Relaxed structures: P21/m ZrS3(001) on F-43m SiC(110)

3 cells of ZrS3(001) on 4 of SiC(110), with [1-10] along [1-10]; the film is strained by −2.3% and −2.3% in the plane and +1.8% along its normal. The learned potential PET-MAD placed the film on the substrate, for up to three pairs of terminations. DFT then relaxed up to 6 Å on each side of the interface, with the rest of the substrate held and the rest of the film rigid, and the same atoms of each slab alone.

The strained slab of P21/m ZrS3(001) alone (54 S and 18 Zr atoms), relaxed in r2SCAN+rVV10:
72
Lattice="6.1523 0 0 0 8.7007 0 0 0 38.4" pbc="T T F"
S 5.505 0.134 7.09
S 3.814 1.33 7.098
S 1.403 3.034 7.09
S 5.865 4.23 7.098
S 3.454 5.935 7.09
S 1.764 7.131 7.098
Zr 5.688 2.18 8.686
Zr 1.587 5.08 8.686
Zr 3.637 7.981 8.686
S 1.586 0.73 9.613
S 3.637 3.63 9.613
S 5.688 6.53 9.613
S 4.663 0.73 10.583
S 0.561 3.63 10.583
S 2.612 6.53 10.583
Zr 2.611 2.179 11.509
Zr 4.662 5.079 11.509
Zr 0.561 7.979 11.509
S 2.426 0.134 13.105
S 0.745 1.332 13.103
S 4.477 3.034 13.105
S 2.796 4.232 13.103
S 0.376 5.934 13.105
S 4.847 7.132 13.103
S 4.566 0.788 16.187
S 2.887 1.988 16.2
S 0.465 3.688 16.187
S 4.938 4.888 16.2
S 2.515 6.588 16.187
S 0.836 7.788 16.2
Zr 4.755 2.834 17.79
Zr 0.653 5.735 17.79
Zr 2.704 8.635 17.79
S 0.655 1.387 18.714
S 2.706 4.287 18.714
S 4.757 7.187 18.714
S 3.732 1.384 19.686
S 5.783 4.284 19.686
S 1.681 7.184 19.686
Zr 1.682 2.836 20.611
Zr 3.733 5.737 20.611
Zr 5.784 8.637 20.611
S 1.497 0.791 22.207
S 5.968 1.989 22.205
S 3.548 3.691 22.207
S 1.867 4.889 22.205
S 5.598 6.592 22.207
S 3.917 7.79 22.205
S 3.637 1.445 25.289
S 1.958 2.645 25.303
S 5.687 4.345 25.289
S 4.008 5.545 25.303
S 1.586 7.246 25.289
S 6.059 8.445 25.303
Zr 1.775 0.592 26.892
Zr 3.825 3.492 26.892
Zr 5.876 6.392 26.892
S 5.877 2.04 27.823
S 1.776 4.941 27.823
S 3.826 7.841 27.823
S 2.799 2.042 28.78
S 4.85 4.942 28.78
S 0.748 7.842 28.78
Zr 4.85 0.593 29.715
Zr 0.749 3.493 29.715
Zr 2.799 6.394 29.715
S 0.561 1.45 31.318
S 5.029 2.643 31.306
S 2.612 4.35 31.318
S 0.927 5.543 31.306
S 4.663 7.25 31.318
S 2.978 8.443 31.306
